Relaxed point defects in MnFe6Co5 (Cmmm)

Each is one defect in a periodic cell, named by the atoms that it adds and removes. Nearby atoms may have rearranged, and its site needn't be the most stable one. Unless it was free, the lattice is the bulk crystal's, which may come from another functional.

Cr in place of one Mn atom (Co30CrFe36Mn5, net moment 169.5 μB), relaxed in r2SCAN:
72
Lattice="-6.0412 -6.0451 5.6935 -6.0412 6.0451 5.6935 -6.0412 6.0451 -5.6935" pbc="T T T"
Co -6.041 6.045 -2.853
Co -8.054 4.029 -2.85
Co -4.028 4.029 -2.85
Fe -8.052 6.045 -1.454
Fe -8.056 2.04 -1.435
Fe -4.026 2.04 -1.435
Fe -10.067 4.009 -1.434
Fe -6.041 4.01 -1.434
Fe -10.067 8.081 -1.434
Mn -8.062 0 0
Mn -4.02 0 0
Cr 0 0 0
Co -10.078 2.002 0
Co -6.041 2.005 0
Co -2.004 2.002 0
Co -8.055 4.038 0
Mn -10.065 6.045 0
Mn -6.041 6.045 0
Co -8.055 8.052 0
Fe -6.041 0 1.45
Fe -8.056 2.04 1.435
Fe -4.026 2.04 1.435
Fe -10.067 4.009 1.434
Fe -6.041 4.01 1.434
Fe -10.067 8.081 1.434
Fe -10.056 0 1.46
Fe -2.026 0 1.46
Fe -12.082 2.055 1.451
Fe -12.082 6.045 1.45
Fe -8.052 6.045 1.454
Fe -12.082 10.035 1.451
Co -6.041 -2.015 2.843
Co -8.051 0 2.847
Co -4.031 0 2.847
Co -14.095 2.016 2.844
Co -10.07 2.016 2.844
Co -6.041 2.015 2.843
Co -8.054 4.029 2.85
Co -4.028 4.029 2.85
Co -14.093 6.045 2.847
Co -10.072 6.045 2.847
Co -12.082 4.03 2.85
Co -6.041 6.045 2.853
Co -12.082 8.06 2.85
Fe -6.041 -3.99 4.242
Fe -10.072 0 4.24
Fe -6.041 0 4.243
Fe -6.041 3.99 4.242
Fe -16.097 6.045 4.234
Fe -12.082 6.045 4.244
Fe -8.068 6.045 4.234
Fe -8.056 -2.036 4.259
Fe -12.082 2.035 4.26
Fe -8.056 2.036 4.259
Fe -14.097 4.005 4.259
Fe -10.067 4.005 4.259
Co -10.069 -2.007 5.694
Co -6.041 -2.009 5.694
Mn -8.058 0 5.694
Co -10.069 2.007 5.694
Co -6.041 2.009 5.694
Co -16.119 4.043 5.694
Co -12.082 4.04 5.694
Co -8.045 4.043 5.694
Fe -8.056 -2.036 7.128
Fe -10.072 0 7.147
Fe -12.082 2.035 7.127
Fe -8.056 2.036 7.128
Fe -14.097 4.005 7.128
Fe -10.067 4.005 7.128
Co -14.095 2.016 8.543
Co -10.07 2.016 8.543

Cr in place of one Fe atom (Co30CrFe35Mn6, net moment 169.3 μB), relaxed in r2SCAN:
72
Lattice="-6.0412 -6.0451 5.6935 -6.0412 6.0451 5.6935 -6.0412 6.0451 -5.6935" pbc="T T T"
Co -8.051 4.031 -2.843
Fe -8.055 2.045 -1.432
Fe -4.021 2.045 -1.432
Fe -10.07 4.006 -1.438
Fe -6.038 4.01 -1.429
Fe -8.064 6.047 -1.447
Fe -10.07 8.088 -1.438
Mn -12.079 0.002 0.004
Mn -8.041 0.002 -0.003
Mn -4.034 0.002 -0.003
Co -10.065 2.003 0.003
Co -6.038 2.007 -0.001
Co -2.011 2.003 0.003
Co -8.063 4.049 0.004
Mn -10.125 6.047 0.033
Co -8.063 8.045 0.004
Fe -12.079 2.031 1.438
Fe -8.052 2.039 1.437
Fe -4.024 2.039 1.437
Fe -10.072 3.998 1.449
Fe -6.038 4.003 1.433
Cr -12.079 6.047 1.39
Fe -10.072 8.096 1.449
Fe -12.079 10.062 1.438
Fe -10.064 0.002 1.457
Fe -6.038 0.002 1.454
Fe -2.011 0.002 1.457
Fe -8.06 6.047 1.454
Co -6.038 -2.018 2.841
Co -6.038 2.022 2.841
Co -8.051 4.027 2.843
Co -4.024 4.027 2.843
Co -10.066 -2.014 2.85
Co -12.079 0.002 2.856
Co -8.05 0.002 2.851
Co -4.026 0.002 2.85
Co -14.092 2.018 2.85
Co -10.066 2.018 2.85
Co -12.079 4.009 2.859
Co -14.13 6.047 2.881
Co -10.027 6.047 2.881
Co -12.079 8.085 2.859
Fe -6.038 -4.02 4.244
Fe -10.052 0.002 4.247
Fe -6.037 0.002 4.221
Fe -6.038 4.024 4.244
Fe -16.111 6.047 4.243
Fe -12.079 6.047 4.218
Fe -8.047 6.047 4.243
Fe -8.047 -2.039 4.256
Fe -12.079 2.039 4.264
Fe -8.047 2.043 4.256
Fe -14.096 4.004 4.262
Fe -10.062 4.004 4.262
Co -6.038 -2.058 5.663
Co -10.054 -1.996 5.697
Mn -12.079 0.002 5.694
Mn -7.991 0.002 5.727
Co -10.054 2 5.697
Co -6.038 2.062 5.663
Co -16.106 4.046 5.697
Co -12.079 4.042 5.693
Co -8.052 4.046 5.697
Fe -8.045 -2.047 7.143
Fe -10.057 0.002 7.148
Fe -12.079 2.046 7.126
Fe -8.045 2.051 7.143
Fe -14.093 4.01 7.13
Fe -10.065 4.01 7.13
Co -12.079 0.002 8.53
Co -14.092 2.021 8.537
Co -10.066 2.022 8.537

Cr in place of one Co atom (Co29CrFe36Mn6, net moment 170.1 μB), relaxed in r2SCAN:
72
Lattice="-6.0412 -6.0451 5.6935 -6.0412 6.0451 5.6935 -6.0412 6.0451 -5.6935" pbc="T T T"
Co -8.047 4.027 -2.853
Co -4.036 4.027 -2.853
Co -6.041 6.038 -2.84
Co -8.058 8.06 -2.842
Fe -10.03 4.005 -1.467
Fe -8.055 2.04 -1.436
Fe -4.027 2.04 -1.436
Fe -6.041 4.008 -1.434
Fe -8.062 6.044 -1.448
Fe -10.07 8.078 -1.431
Mn -8.055 0 0
Mn -4.028 0 0
Co -10.075 2.011 0
Co -6.041 2.004 0
Co -8.052 4.04 0
Mn -10.086 6.028 0
Co -8.055 8.05 0
Fe -8.055 2.04 1.436
Fe -4.027 2.04 1.436
Fe -6.041 4.008 1.434
Fe -8.062 6.044 1.448
Fe -10.07 8.078 1.431
Fe -12.082 10.051 1.435
Fe -10.069 0.001 1.454
Fe -6.041 -0.001 1.451
Fe -2.014 0.001 1.454
Fe -12.082 2.008 1.465
Fe -10.03 4.005 1.467
Fe -12.082 6.087 1.485
Co -8.057 0.002 2.842
Co -4.025 0.002 2.842
Co -6.041 2.027 2.841
Co -12.082 4.03 2.839
Co -6.041 6.038 2.84
Co -8.058 8.06 2.842
Co -6.041 -2.015 2.855
Co -10.066 2.015 2.852
Co -8.047 4.027 2.853
Co -4.036 4.027 2.853
Co -14.098 6.047 2.852
Co -10.067 6.047 2.852
Co -12.082 8.072 2.853
Fe -6.041 -4.038 4.228
Fe -8.093 -2.04 4.226
Fe -10.062 -0.001 4.246
Fe -6.041 0.042 4.209
Fe -16.11 6.046 4.24
Fe -12.082 6.044 4.243
Fe -8.055 6.046 4.24
Fe -12.082 2.042 4.259
Fe -8.054 2.033 4.263
Fe -14.096 4.004 4.259
Fe -10.069 4.004 4.259
Fe -6.041 4.006 4.259
Mn -6.041 -6.041 5.694
Co -8.049 -4.034 5.694
Co -10.072 -2.006 5.694
Cr -6.041 -2 5.694
Mn -12.082 0.003 5.694
Mn -8.037 -0.017 5.694
Co -10.068 2.004 5.694
Co -6.041 2.012 5.694
Co -16.11 4.041 5.694
Co -12.082 4.042 5.694
Co -8.055 4.041 5.694
Fe -10.062 -0.001 7.141
Fe -12.082 2.042 7.128
Fe -8.054 2.033 7.124
Fe -14.096 4.004 7.128
Fe -10.069 4.004 7.128
Fe -8.093 -2.04 7.161
Co -10.066 2.015 8.535
